Relaxed structures from a DFT study of Al on N's site in AlN (P63mc)

They can include metastable forms, forms that only their symmetry keeps from distorting, and reference structures, such as a clean host or a free molecule. Many lattices were held, and may come from another functional. Learned potentials proposed many of the starting structures, and made any amorphous part.

A supercell with the defect (81 Al and 79 N atoms, charge -2), relaxed in r2SCAN:
160
Lattice="-12.4285 0 0 6.2142 -5.3817 9.9579 -1.5536 13.4542 0" pbc="T T T"
Al -9.262 1.811 0.007
Al -6.275 1.815 0.008
Al -1.553 4.412 0.007
Al -4.718 4.55 0.004
Al -1.525 9.771 0.002
Al -12.182 1.941 0.137
Al -3.354 1.944 0.141
Al -3.105 12.245 0.138
N -10.889 -0.893 1.899
N -7.769 -0.884 1.873
N -4.646 -0.887 1.901
N -9.296 1.799 1.912
N -6.239 1.802 1.914
N -10.848 4.503 1.895
N -7.769 4.482 1.887
N -4.687 4.515 1.913
N -1.553 4.477 1.92
N -9.312 7.184 1.882
N -6.221 7.168 1.869
N -3.111 7.16 1.901
N 0.001 7.152 1.873
N -4.669 9.825 1.894
N -1.546 9.823 1.897
N -10.879 9.864 1.884
N -7.763 9.873 1.88
N -1.553 -1.054 2.035
N -3.231 1.872 2.041
N 0.123 1.867 2.037
Al -1.554 0.892 2.15
Al -10.878 11.676 2.442
Al -7.765 11.682 2.443
Al -10.836 0.89 2.539
Al -7.768 0.896 2.503
Al -4.699 0.894 2.543
Al -9.318 3.587 2.495
Al -6.218 3.59 2.5
Al -3.128 3.633 2.545
Al 0.021 3.628 2.54
Al -10.873 6.281 2.462
Al -7.759 6.27 2.458
Al -4.673 6.292 2.498
Al -1.552 6.271 2.486
Al -6.217 8.949 2.46
Al -0.001 8.939 2.458
Al -9.318 8.979 2.454
Al -3.108 8.956 2.493
Al -4.688 11.615 2.531
Al -1.525 11.614 2.533
N -9.314 -1.77 4.328
N -6.219 -1.768 4.328
N -1.555 0.894 4.306
N -7.743 6.26 4.337
N 1.536 6.269 4.34
N -6.199 8.947 4.338
N -0.016 8.947 4.337
N -3.136 -1.817 4.416
N 0.029 -1.817 4.417
N -7.768 0.894 4.401
N -4.684 0.885 4.429
N 1.578 0.884 4.425
N -9.319 3.587 4.393
N -6.214 3.585 4.4
N -3.11 3.626 4.433
N 0 3.619 4.427
N -4.666 6.287 4.399
N -1.553 6.29 4.392
N -9.319 8.969 4.353
N -3.108 8.965 4.39
Al -1.554 -0.883 4.909
Al -3.087 1.786 4.915
Al -0.02 1.781 4.913
Al -9.318 7.133 4.873
Al -7.73 9.892 4.869
Al 1.517 9.889 4.867
Al -7.768 -0.909 4.974
Al -4.674 -0.907 4.994
Al 1.569 -0.908 4.994
Al -9.316 1.792 4.996
Al -6.22 1.79 4.998
Al -7.768 4.485 4.984
Al -4.67 4.495 4.999
Al -1.551 4.504 5.001
Al 1.56 4.492 4.992
Al -6.226 7.179 4.982
Al -3.108 7.177 4.988
Al 0.01 7.178 4.979
Al -4.668 9.852 4.987
Al -1.547 9.851 4.987
N -6.141 -3.543 6.707
N 3.034 -3.544 6.705
N -9.318 7.088 6.709
N -1.554 -0.897 6.842
N -3.104 1.804 6.846
N -0.005 1.792 6.842
N -3.105 -3.598 6.873
N -0.002 -3.596 6.873
N -7.768 -0.921 6.878
N -4.662 -0.898 6.881
N 1.557 -0.9 6.881
N -6.221 1.785 6.89
N 3.115 1.784 6.887
N -7.766 4.474 6.873
N -4.672 4.493 6.893
N -1.551 4.503 6.893
N 1.561 4.477 6.88
N -6.232 7.183 6.883
N -3.108 7.173 6.886
N 0.019 7.184 6.881
Al -9.322 8.972 7.097
Al -3.103 -1.797 7.445
Al -0.004 -1.795 7.448
Al -4.648 0.897 7.447
Al -1.556 0.895 7.425
Al 1.544 0.895 7.447
Al 0.001 3.581 7.446
Al -6.213 -1.828 7.483
Al 3.106 -1.83 7.486
Al -7.769 0.867 7.48
Al -6.22 3.58 7.472
Al -3.106 3.593 7.452
Al 3.111 3.579 7.47
Al -7.798 6.288 7.48
Al -4.677 6.292 7.483
Al -1.537 6.298 7.483
Al 1.588 6.291 7.482
Al -6.245 8.989 7.48
Al -3.107 8.974 7.467
Al 0.032 8.99 7.48
N -4.62 0.933 9.349
N -1.565 0.9 9.341
N -0.035 3.555 9.347
N -4.528 -4.456 9.368
N -1.554 -4.48 9.357
Al 4.658 -4.5 9.351
N 1.42 -4.449 9.367
N -3.083 -1.781 9.358
N -0.024 -1.773 9.362
N -6.118 -1.679 9.372
N 3.01 -1.678 9.377
N 1.524 0.933 9.35
N 4.662 0.86 9.375
N -6.187 3.533 9.364
N 3.111 3.536 9.371
N -3.102 3.612 9.356
N -7.715 6.121 9.366
N 1.505 6.125 9.368
N -4.675 6.29 9.377
N -1.537 6.303 9.376
Al -1.558 -0.881 9.945
Al -6.206 1.75 9.936
Al -3.092 1.825 9.936
Al -0.025 1.791 9.933
Al -4.669 4.492 9.938
Al -1.546 4.509 9.933
Al -3.108 7.189 9.937
Al -4.6 -0.836 9.951
Al 3.108 1.752 9.953
Al 1.526 4.391 9.953
Al -6.277 7.208 9.951
Al 0.067 7.215 9.951

A supercell with the defect (161 Al and 159 N atoms, charge -2), relaxed in r2SCAN:
320
Lattice="-12.4285 0 -9.9579 -6.2142 0 14.9368 7.7678 13.4542 -4.9789" pbc="T T T"
Al -4.655 11.661 -12.448
N -4.657 11.66 -10.552
N -1.555 11.692 -10.599
N -7.758 6.274 -10.545
N -6.207 8.968 -10.541
Al -7.765 4.486 -9.954
Al -6.208 7.175 -9.952
Al -4.654 9.864 -9.953
Al -6.209 12.556 -9.955
Al -3.104 12.558 -9.955
Al -0.001 12.551 -9.956
Al -9.308 7.169 -9.934
Al -7.759 9.868 -9.942
N -1.631 9.913 -8.222
N -12.424 1.794 -8.056
N -9.32 1.793 -8.055
N -7.766 4.484 -8.054
N -6.207 7.174 -8.052
N -3.092 7.184 -8.055
N -4.667 9.868 -8.062
N 0 12.542 -8.055
N -6.213 12.559 -8.058
N -3.113 12.566 -8.064
N -10.873 4.476 -8.044
N -9.312 7.17 -8.038
N -7.765 9.871 -8.048
Al -10.874 0.898 -7.466
Al -9.318 3.587 -7.462
Al -6.21 3.593 -7.464
Al -7.759 6.279 -7.459
Al -4.64 6.29 -7.454
Al -9.329 8.973 -7.481
Al -6.212 8.971 -7.464
Al -3.079 8.988 -7.451
Al -1.556 11.63 -7.452
Al 1.557 11.626 -7.454
Al -7.764 11.661 -7.464
Al -4.656 11.659 -7.467
N -10.877 0.901 -5.569
N -7.77 0.898 -5.567
N -12.429 3.587 -5.563
N -9.321 3.586 -5.564
N -6.217 3.588 -5.566
N -1.61 6.121 -5.565
N -10.878 6.276 -5.571
N -7.766 6.275 -5.561
N -4.65 6.284 -5.556
N -9.342 8.967 -5.575
N -6.276 8.967 -5.568
N -3.267 8.997 -5.563
Al -0.003 8.963 -5.578
N -7.78 11.66 -5.563
N -4.695 11.678 -5.561
N 4.699 11.682 -5.563
N -1.658 11.787 -5.563
N 1.656 11.784 -5.565
Al -12.429 1.795 -4.976
Al -9.321 1.791 -4.973
Al -6.217 1.791 -4.976
Al -10.876 4.485 -4.98
Al -7.767 4.484 -4.977
Al -4.656 4.488 -4.982
Al -9.325 7.175 -4.987
Al -6.207 7.177 -4.98
Al -3.05 7.207 -4.975
Al -7.803 9.865 -4.98
Al -4.755 9.881 -4.966
Al 0 12.496 -4.975
Al -6.233 12.562 -4.973
Al -3.169 12.633 -4.966
Al 3.168 12.629 -4.965
Al 6.237 12.57 -4.975
Al 0 6.864 -4.844
Al -1.817 10.02 -4.844
Al 1.815 10.017 -4.846
N -12.431 1.8 -3.08
N -9.318 1.79 -3.076
N -6.218 1.788 -3.077
N -3.11 1.78 -3.079
N -1.568 4.44 -3.066
N -10.874 4.483 -3.081
N -7.77 4.482 -3.079
N -4.664 4.478 -3.079
N -9.325 7.174 -3.081
N -6.219 7.176 -3.077
N -3.105 7.176 -3.06
N 3.105 7.176 -3.06
N -10.875 9.866 -3.086
N -7.785 9.868 -3.079
N -4.706 9.873 -3.062
N 4.705 9.873 -3.064
N -9.324 12.554 -3.08
N -6.223 12.559 -3.072
N -3.136 12.594 -3.063
N 0.001 12.556 -3.061
N 3.137 12.592 -3.063
N 6.226 12.564 -3.076
N 0.001 7.018 -2.944
N -1.686 9.944 -2.943
N 1.686 9.943 -2.944
Al 0.001 8.967 -2.845
Al -13.979 0.896 -2.49
Al -10.877 0.898 -2.487
Al -7.768 0.875 -2.475
Al -4.663 0.888 -2.487
Al -12.433 3.594 -2.489
Al -9.322 3.582 -2.489
Al -6.216 3.581 -2.493
Al -3.117 3.568 -2.484
Al 0 3.577 -2.479
Al -10.882 6.277 -2.493
Al -7.769 6.276 -2.495
Al -4.659 6.277 -2.499
Al -9.33 8.968 -2.493
Al -6.236 8.968 -2.483
Al -7.773 11.659 -2.491
Al -4.665 11.663 -2.481
Al 4.669 11.664 -2.479
Al -1.579 6.236 -2.441
Al 1.582 6.237 -2.436
Al -3.155 8.966 -2.44
Al 3.154 8.966 -2.437
Al -1.573 11.705 -2.439
Al 1.575 11.703 -2.437
N 0.002 8.968 -0.668
N -13.98 0.891 -0.59
N -7.768 0.886 -0.579
N -4.632 0.948 -0.591
N -1.543 0.907 -0.588
N -10.905 0.953 -0.591
N -12.436 3.608 -0.591
N -9.323 3.587 -0.592
N -6.218 3.584 -0.596
N -3.103 3.596 -0.587
N 0.004 3.586 -0.578
N -10.879 6.275 -0.596
N -7.771 6.275 -0.596
N -4.671 6.271 -0.594
N -1.575 6.261 -0.554
N -12.368 8.967 -0.596
N -9.306 8.968 -0.596
N -6.221 8.968 -0.584
N -3.135 8.956 -0.552
N -10.862 11.665 -0.596
N -7.767 11.662 -0.592
N -4.662 11.663 -0.582
N -1.554 11.696 -0.552
N 4.665 11.663 -0.579
N 1.583 6.259 -0.546
N 3.136 8.954 -0.547
N 1.557 11.694 -0.547
Al 0.002 7.199 -0.061
Al -1.53 9.858 -0.068
Al 1.534 9.855 -0.06
Al -15.528 1.768 0.003
Al -12.447 1.823 0.001
Al -9.32 1.787 -0.002
Al -6.216 1.786 -0.003
Al -3.09 1.816 0.005
Al 0.007 1.797 0.003
Al -13.994 4.498 -0.002
Al -10.876 4.485 -0.002
Al -7.769 4.478 -0.011
Al -4.664 4.478 -0.01
Al -1.552 4.483 0.015
Al 1.559 4.477 0.017
Al -12.436 7.177 -0.004
Al -9.327 7.171 -0.018
Al -6.217 7.171 -0.008
Al -3.116 7.165 0.006
Al -10.848 9.871 -0.006
Al -7.765 9.867 -0.004
Al -4.667 9.868 0.008
Al -9.318 12.562 -0.007
Al -6.213 12.563 -0.012
Al -3.109 12.568 0.008
Al 0.001 12.573 0.022
Al 3.114 12.565 0.016
N -15.532 1.778 1.903
N -12.439 1.809 1.902
N -9.324 1.797 1.901
N -6.21 1.796 1.9
N -3.094 1.804 1.904
N -13.983 4.484 1.903
N -10.874 4.485 1.899
N -7.768 4.475 1.884
N -4.659 4.475 1.886
N -1.549 4.479 1.911
N -12.424 7.176 1.901
N -9.328 7.17 1.872
N -6.215 7.169 1.891
N -3.105 7.166 1.89
N 0.003 7.175 1.877
N -10.865 9.873 1.888
N -7.769 9.87 1.893
N -4.663 9.873 1.902
N -1.544 9.87 1.862
N 1.554 9.866 1.876
N -9.325 12.565 1.886
N -6.217 12.571 1.875
N -3.108 12.567 1.897
N 0.001 12.564 1.916
N 3.114 12.56 1.912
Al -3.086 8.965 2.446
Al -17.088 0.892 2.49
Al -13.979 0.896 2.492
Al -10.885 0.919 2.497
Al -7.766 0.895 2.484
Al -4.65 0.916 2.499
Al -1.549 0.899 2.493
Al -15.524 3.569 2.5
Al -12.43 3.597 2.492
Al -9.32 3.587 2.488
Al -6.214 3.587 2.484
Al -3.104 3.593 2.494
Al 0.001 3.586 2.498
Al -13.984 6.282 2.486
Al -10.874 6.278 2.489
Al -7.782 6.269 2.457
Al -4.648 6.268 2.464
Al -1.545 6.283 2.479
Al 1.548 6.282 2.48
Al -12.408 8.969 2.499
Al -9.328 8.96 2.461
Al -6.213 8.967 2.471
Al 0.001 8.97 2.461
Al -7.767 11.677 2.46
Al -4.664 11.678 2.464
Al -1.555 11.652 2.473
Al 1.554 11.652 2.476
N -7.795 6.262 4.335
N -4.637 6.26 4.341
N -9.345 8.953 4.338
N -3.081 8.954 4.331
N -4.667 11.687 4.341
N -17.084 0.9 4.389
N -13.979 0.901 4.388
N -10.881 0.91 4.394
N -7.768 0.909 4.389
N -4.656 0.907 4.397
N -1.551 0.896 4.391
N -15.528 3.579 4.399
N -12.427 3.591 4.392
N -9.325 3.587 4.386
N -6.214 3.591 4.38
N -3.104 3.586 4.39
N -10.873 6.278 4.389
N -1.551 6.278 4.385
N -6.217 8.966 4.366
N -0.002 8.966 4.374
N -1.56 11.653 4.377
N 1.549 11.654 4.384
Al -6.215 7.126 4.878
Al -7.808 9.891 4.878
Al -4.619 9.886 4.873
Al -15.531 1.792 4.984
Al -12.429 1.801 4.984
Al -9.321 1.797 4.98
Al -6.215 1.8 4.98
Al -3.104 1.797 4.983
Al -10.872 4.489 4.983
Al -7.769 4.487 4.978
Al -4.66 4.486 4.981
Al -1.555 4.491 4.981
Al -9.314 7.178 4.979
Al -3.111 7.179 4.971
Al -0.004 7.177 4.975
Al -1.557 9.859 4.972
Al 1.54 9.862 4.971
Al -3.115 12.547 4.977
Al -0.009 12.543 4.972
Al 3.097 12.549 4.977
N -6.215 7.085 6.714
N -4.584 9.909 6.712
N -12.43 1.799 6.882
N -9.322 1.791 6.877
N -6.213 1.789 6.879
N -3.103 1.789 6.878
N -10.873 4.49 6.882
N -7.77 4.474 6.871
N -4.657 4.473 6.873
N -1.556 4.491 6.88
N -3.122 7.183 6.877
N -0.005 7.174 6.878
N -1.544 9.866 6.868
N -3.102 12.559 6.871
N 0.002 12.554 6.874
Al -6.214 8.969 7.102
Al -13.981 0.899 7.473
Al -10.875 0.898 7.471
Al -7.768 0.898 7.474
Al -4.659 0.898 7.47
Al -9.319 3.586 7.469
Al -6.214 3.588 7.469
Al -3.108 3.586 7.469
Al -7.738 6.29 7.483
Al -4.689 6.29 7.481
Al -1.573 6.291 7.48
Al -3.133 8.987 7.481
Al -0.003 8.97 7.466
Al -1.556 11.656 7.467
Al 1.55 11.657 7.463
N -10.887 0.885 9.366
N -7.774 0.883 9.372
N -4.66 0.884 9.371
N -9.355 3.533 9.364
N -6.215 3.541 9.375
N -3.077 3.535 9.366
N -4.604 6.123 9.371
N -1.567 6.29 9.378
N -2.948 8.999 9.371
Al -9.338 1.763 9.961
Al -6.218 1.765 9.963
Al -7.802 4.39 9.969
Al -4.629 4.392 9.971
Al -3.164 7.209 9.962
Al -1.459 9.882 9.97
N -6.213 1.78 11.863
N -4.644 4.44 11.875
Al -7.77 0.89 12.447
